Relaxed structures from a DFT study of MoF6 adsorbed on Si-terminated tetragonal MoSi2(112) precovered with 16.9 Si per nm²

They can include metastable forms and reference structures, such as a clean host or a free molecule. Learned potentials proposed many of the starting structures, and made any amorphous part.

A slab (F6Mo25Si81, net moment 1.9 μB), relaxed in rev-vdW-DF2 with the first 48 atoms held:
112
Lattice="12.8556 0 0 -3.222 9.6417 0 0 0 30" pbc="T T F"
Si 3.178 3.18 6
Si 9.606 3.18 6
Si -0.039 6.394 6
Si 6.389 6.394 6
Si 3.172 9.608 6
Si 9.6 9.608 6
Si 5.609 2.397 6.673
Si 12.036 2.397 6.673
Si 2.392 5.611 6.673
Si 8.82 5.611 6.673
Si -0.825 8.825 6.673
Si 5.603 8.825 6.673
Mo 1.581 1.583 7.321
Mo 8.009 1.583 7.321
Mo 4.793 4.797 7.321
Mo 11.22 4.797 7.321
Mo 1.576 8.011 7.321
Mo 8.004 8.011 7.321
Si 3.982 0.769 7.968
Si 10.41 0.769 7.968
Si 0.765 3.983 7.968
Si 7.193 3.983 7.968
Si 3.977 7.197 7.968
Si 10.404 7.197 7.968
Si 3.196 3.199 8.641
Si 9.624 3.199 8.641
Si -0.02 6.413 8.641
Si 6.407 6.413 8.641
Si 3.191 9.627 8.641
Si 9.619 9.627 8.641
Mo 5.597 2.385 9.289
Mo 12.024 2.385 9.289
Mo 2.38 5.599 9.289
Mo 8.808 5.599 9.289
Mo -0.836 8.813 9.289
Mo 5.591 8.813 9.289
Si 1.57 1.571 9.937
Si 7.997 1.571 9.937
Si 4.781 4.785 9.937
Si 11.209 4.785 9.937
Si 1.564 7.999 9.937
Si 7.992 7.999 9.937
Si 4 0.787 10.609
Si 10.428 0.787 10.609
Si 0.784 4.001 10.609
Si 7.212 4.001 10.609
Si 3.995 7.215 10.609
Si 10.423 7.215 10.609
Mo 3.174 3.192 11.289
Mo 9.601 3.186 11.291
Mo -0.022 6.382 11.289
Mo 6.418 6.425 11.312
Mo 3.171 9.628 11.266
Mo 9.63 9.633 11.313
Si 5.578 2.424 11.884
Si 12.015 2.404 11.907
Si 2.373 5.59 11.914
Si -0.825 8.794 11.908
Si 5.598 8.813 11.939
Si 8.822 5.589 12.007
Si 1.623 7.981 12.39
Si 1.627 1.592 12.514
Si 8.017 8.096 12.505
Si 8.008 1.606 12.58
Si 4.769 4.831 12.613
Si 11.144 4.777 12.723
Mo 4.063 0.711 13.242
Mo 10.4 0.833 13.238
Mo 7.092 3.986 13.238
Mo 3.956 7.249 13.173
Mo 0.789 3.948 13.318
Mo -2.34 7.263 13.273
Si 3.231 9.634 13.745
Si 0.036 6.367 13.845
Si 6.684 6.415 13.827
Si 3.19 3.147 13.853
Si 9.41 3.159 13.893
Si 9.61 9.618 13.889
Si 11.598 2.962 14.57
Si 2.868 5.357 14.57
Si -0.803 9.038 14.594
Si 5.927 2.159 14.656
Si 5.365 9.398 14.713
Si 1.56 8.079 14.782
Si 8.666 7.374 15.04
Si 1.083 1.954 15.128
Si 5.945 4.651 15.505
Si -1.766 6.249 15.632
Si 5.102 6.935 15.594
Si 7.805 9.638 15.603
Si 3.419 1.601 15.691
Si 8.098 3.723 15.896
Si 0.385 4.872 15.893
Si 3.019 7.562 16.618
Si -1.063 8.198 16.746
Si 6.726 2.068 16.936
Si 11.572 3.504 16.93
Si 12.41 1.323 16.964
Si 4.577 3.284 16.981
Si 2.505 5.241 16.96
Si 6.408 8.315 17.026
Si 4.35 9.52 16.995
Si 9.683 4.998 17.075
Si 8.525 7.108 17.461
F 0.282 8.143 17.775
Si -2.898 8.982 17.988
F 3.089 0.648 19.228
F -2.467 9.042 19.623
F -0.943 6.86 19.678
Mo -0.214 8.571 19.999
F 1.609 8.203 20.256
F -0.562 8.888 21.799

A slab (F6Mo25Si81, net moment 1.8 μB), relaxed in rev-vdW-DF2 with the first 48 atoms held:
112
Lattice="12.8556 0 0 -3.222 9.6417 0 0 0 30" pbc="T T F"
Si 3.178 3.18 6
Si 9.606 3.18 6
Si -0.039 6.394 6
Si 6.389 6.394 6
Si 3.172 9.608 6
Si 9.6 9.608 6
Si 5.609 2.397 6.673
Si 12.036 2.397 6.673
Si 2.392 5.611 6.673
Si 8.82 5.611 6.673
Si -0.825 8.825 6.673
Si 5.603 8.825 6.673
Mo 1.581 1.583 7.321
Mo 8.009 1.583 7.321
Mo 4.793 4.797 7.321
Mo 11.22 4.797 7.321
Mo 1.576 8.011 7.321
Mo 8.004 8.011 7.321
Si 3.982 0.769 7.968
Si 10.41 0.769 7.968
Si 0.765 3.983 7.968
Si 7.193 3.983 7.968
Si 3.977 7.197 7.968
Si 10.404 7.197 7.968
Si 3.196 3.199 8.641
Si 9.624 3.199 8.641
Si -0.02 6.413 8.641
Si 6.407 6.413 8.641
Si 3.191 9.627 8.641
Si 9.619 9.627 8.641
Mo 5.597 2.385 9.289
Mo 12.024 2.385 9.289
Mo 2.38 5.599 9.289
Mo 8.808 5.599 9.289
Mo -0.836 8.813 9.289
Mo 5.591 8.813 9.289
Si 1.57 1.571 9.937
Si 7.997 1.571 9.937
Si 4.781 4.785 9.937
Si 11.209 4.785 9.937
Si 1.564 7.999 9.937
Si 7.992 7.999 9.937
Si 4 0.787 10.609
Si 10.428 0.787 10.609
Si 0.784 4.001 10.609
Si 7.212 4.001 10.609
Si 3.995 7.215 10.609
Si 10.423 7.215 10.609
Mo 3.181 3.183 11.29
Mo 9.6 3.182 11.289
Mo -0.01 6.387 11.303
Mo 6.41 6.425 11.3
Mo 3.161 9.628 11.277
Mo 9.616 9.629 11.264
Si 5.576 2.416 11.884
Si 12.025 2.412 11.9
Si 2.384 5.599 11.923
Si -0.813 8.783 11.9
Si 5.593 8.82 11.933
Si 8.838 5.586 11.995
Si 1.638 7.965 12.493
Si 8.022 8.093 12.472
Si 1.583 1.586 12.57
Si 7.995 1.614 12.597
Si 4.782 4.825 12.609
Si 11.159 4.78 12.744
Mo 10.399 0.858 13.228
Mo 7.114 3.989 13.213
Mo 4.007 7.247 13.185
Mo -2.352 7.253 13.209
Mo 4.053 0.742 13.296
Mo 0.821 3.954 13.293
Si 6.74 6.414 13.793
Si 3.192 9.599 13.771
Si 9.49 9.591 13.826
Si 3.224 3.106 13.859
Si 9.448 3.196 13.88
Si 0.05 6.361 13.88
Si -1.156 9.32 14.444
Si 2.931 5.337 14.549
Si 5.898 2.2 14.626
Si 11.644 2.935 14.553
Si 5.373 9.466 14.686
Si 1.244 8.276 14.95
Si 8.736 7.354 15.01
Si 1.235 2.511 15.473
Si 6.027 4.669 15.486
Si 11.081 0.072 15.595
Si 5.272 6.973 15.588
Si -1.662 6.551 15.681
Si 3.404 1.411 15.847
Si 8.19 3.814 15.887
Si 0.545 4.853 16.004
Si 3.112 7.572 16.353
Si -0.635 8.557 16.674
Si -0.377 1.403 16.931
Si 6.809 2.117 16.891
Si 4.637 3.271 16.881
Si 11.594 3.583 16.925
Si 4.414 9.548 16.937
Si 9.788 5.137 17.017
Si 2.671 5.268 16.964
Si 6.514 8.383 17.038
Si 8.703 7.256 17.439
Si -2.622 9.092 17.869
F 0.407 8.039 17.996
F -1.249 6.723 19.526
F -2.301 9.149 19.536
F 3.423 0.344 19.737
Mo -0.262 8.215 20.118
F 1.382 7.451 20.56
F -0.817 8.316 21.896

A slab (F6Mo25Si81, net moment 1.9 μB), relaxed in rev-vdW-DF2 with the first 48 atoms held:
112
Lattice="12.8556 0 0 -3.222 9.6417 0 0 0 30" pbc="T T F"
Si 3.178 3.18 6
Si 9.606 3.18 6
Si -0.039 6.394 6
Si 6.389 6.394 6
Si 3.172 9.608 6
Si 9.6 9.608 6
Si 5.609 2.397 6.673
Si 12.036 2.397 6.673
Si 2.392 5.611 6.673
Si 8.82 5.611 6.673
Si -0.825 8.825 6.673
Si 5.603 8.825 6.673
Mo 1.581 1.583 7.321
Mo 8.009 1.583 7.321
Mo 4.793 4.797 7.321
Mo 11.22 4.797 7.321
Mo 1.576 8.011 7.321
Mo 8.004 8.011 7.321
Si 3.982 0.769 7.968
Si 10.41 0.769 7.968
Si 0.765 3.983 7.968
Si 7.193 3.983 7.968
Si 3.977 7.197 7.968
Si 10.404 7.197 7.968
Si 3.196 3.199 8.641
Si 9.624 3.199 8.641
Si -0.02 6.413 8.641
Si 6.407 6.413 8.641
Si 3.191 9.627 8.641
Si 9.619 9.627 8.641
Mo 5.597 2.385 9.289
Mo 12.024 2.385 9.289
Mo 2.38 5.599 9.289
Mo 8.808 5.599 9.289
Mo -0.836 8.813 9.289
Mo 5.591 8.813 9.289
Si 1.57 1.571 9.937
Si 7.997 1.571 9.937
Si 4.781 4.785 9.937
Si 11.209 4.785 9.937
Si 1.564 7.999 9.937
Si 7.992 7.999 9.937
Si 4 0.787 10.609
Si 10.428 0.787 10.609
Si 0.784 4.001 10.609
Si 7.212 4.001 10.609
Si 3.995 7.215 10.609
Si 10.423 7.215 10.609
Mo 3.174 3.192 11.289
Mo 9.601 3.186 11.291
Mo -0.022 6.382 11.29
Mo 6.418 6.425 11.312
Mo 3.171 9.629 11.266
Mo 9.63 9.634 11.313
Si 5.578 2.423 11.884
Si 12.015 2.403 11.907
Si 2.374 5.591 11.914
Si -0.825 8.794 11.908
Si 5.598 8.813 11.94
Si 8.821 5.589 12.008
Si 1.623 7.982 12.39
Si 1.627 1.592 12.514
Si 8.017 8.097 12.505
Si 8.008 1.606 12.581
Si 4.769 4.831 12.612
Si 11.144 4.777 12.724
Mo 4.062 0.711 13.243
Mo 10.4 0.834 13.239
Mo 7.092 3.986 13.238
Mo 3.956 7.249 13.173
Mo 0.789 3.948 13.318
Mo -2.341 7.263 13.273
Si 3.231 9.635 13.746
Si 0.036 6.366 13.846
Si 6.686 6.416 13.827
Si 3.191 3.147 13.852
Si 9.409 3.158 13.894
Si 9.61 9.62 13.889
Si 11.598 2.964 14.57
Si 2.868 5.358 14.568
Si -0.806 9.037 14.593
Si 5.925 2.161 14.657
Si 5.365 9.4 14.715
Si 1.563 8.078 14.782
Si 8.667 7.375 15.04
Si 1.083 1.954 15.132
Si 5.946 4.654 15.502
Si -1.766 6.249 15.632
Si 5.102 6.94 15.591
Si 7.806 9.638 15.604
Si 3.42 1.601 15.691
Si 8.097 3.724 15.898
Si 0.39 4.871 15.892
Si 3.02 7.563 16.622
Si -1.065 8.2 16.746
Si 6.721 2.071 16.939
Si 11.576 3.507 16.931
Si 12.408 1.325 16.966
Si 4.571 3.293 16.974
Si 2.512 5.238 16.96
Si 6.406 8.318 17.027
Si 4.347 9.523 16.997
Si 9.685 4.996 17.076
Si 8.52 7.102 17.459
F 0.283 8.149 17.771
Si -2.905 8.976 17.987
F 3.076 0.629 19.259
F -0.968 6.838 19.636
F -2.48 9.029 19.622
Mo -0.233 8.539 19.998
F 1.586 8.16 20.263
F -0.593 8.821 21.802

A slab (F6Mo25Si81, net moment 1.7 μB), relaxed in rev-vdW-DF2 with the first 48 atoms held:
112
Lattice="12.8556 0 0 -3.222 9.6417 0 0 0 30" pbc="T T F"
Si 3.178 3.18 6
Si 9.606 3.18 6
Si -0.039 6.394 6
Si 6.389 6.394 6
Si 3.172 9.608 6
Si 9.6 9.608 6
Si 5.609 2.397 6.673
Si 12.036 2.397 6.673
Si 2.392 5.611 6.673
Si 8.82 5.611 6.673
Si -0.825 8.825 6.673
Si 5.603 8.825 6.673
Mo 1.581 1.583 7.321
Mo 8.009 1.583 7.321
Mo 4.793 4.797 7.321
Mo 11.22 4.797 7.321
Mo 1.576 8.011 7.321
Mo 8.004 8.011 7.321
Si 3.982 0.769 7.968
Si 10.41 0.769 7.968
Si 0.765 3.983 7.968
Si 7.193 3.983 7.968
Si 3.977 7.197 7.968
Si 10.404 7.197 7.968
Si 3.196 3.199 8.641
Si 9.624 3.199 8.641
Si -0.02 6.413 8.641
Si 6.407 6.413 8.641
Si 3.191 9.627 8.641
Si 9.619 9.627 8.641
Mo 5.597 2.385 9.289
Mo 12.024 2.385 9.289
Mo 2.38 5.599 9.289
Mo 8.808 5.599 9.289
Mo -0.836 8.813 9.289
Mo 5.591 8.813 9.289
Si 1.57 1.571 9.937
Si 7.997 1.571 9.937
Si 4.781 4.785 9.937
Si 11.209 4.785 9.937
Si 1.564 7.999 9.937
Si 7.992 7.999 9.937
Si 4 0.787 10.609
Si 10.428 0.787 10.609
Si 0.784 4.001 10.609
Si 7.212 4.001 10.609
Si 3.995 7.215 10.609
Si 10.423 7.215 10.609
Mo 3.182 3.184 11.292
Mo 9.601 3.177 11.283
Mo -0.009 6.39 11.292
Mo 6.412 6.42 11.286
Mo 3.163 9.632 11.269
Mo 9.616 9.637 11.28
Si 5.573 2.412 11.891
Si 12.021 2.411 11.904
Si 2.372 5.606 11.923
Si -0.814 8.792 11.921
Si 5.603 8.82 11.932
Si 8.83 5.586 11.997
Si 1.63 7.98 12.482
Si 8.034 8.073 12.506
Si 1.591 1.595 12.575
Si 7.999 1.603 12.596
Si 4.778 4.832 12.605
Si 11.149 4.779 12.731
Mo 10.41 0.85 13.238
Mo 7.101 3.986 13.222
Mo -2.358 7.249 13.17
Mo 3.998 7.251 13.158
Mo 4.051 0.737 13.308
Mo 0.805 3.963 13.283
Si 6.695 6.411 13.784
Si 3.194 9.569 13.765
Si 9.545 9.582 13.833
Si 3.199 3.166 13.85
Si 9.436 3.201 13.872
Si 0.01 6.376 13.883
Si 5.94 2.166 14.637
Si 11.621 2.95 14.559
Si 2.898 5.397 14.556
Si -1.124 9.301 14.575
Si 5.374 9.475 14.682
Si 1.254 8.268 14.949
Si 8.726 7.306 15.004
Si 1.186 2.571 15.457
Si 5.96 4.652 15.483
Si 11.112 0.045 15.593
Si -1.744 6.581 15.648
Si 5.216 6.96 15.588
Si 3.421 1.628 15.762
Si 8.161 3.852 15.868
Si 0.456 4.921 15.983
Si 3.07 7.64 16.408
Si -0.692 8.47 16.748
Si -0.392 1.445 16.927
Si 6.874 2.094 16.864
Si 11.504 3.627 16.925
Si 4.717 3.253 17.01
Si 2.59 5.329 16.956
Si 9.661 5.276 16.997
Si 6.563 8.326 17.002
Si 4.482 9.525 16.975
Si 8.608 7.283 17.849
Si -2.645 9.132 17.879
F 8.292 7.04 19.533
F -2.326 9.339 19.545
F 7.952 9.606 19.963
F 10.373 7.241 21.115
Mo 9.032 8.525 21.067
F 7.762 7.856 22.249
F 0.01 0.154 22.281
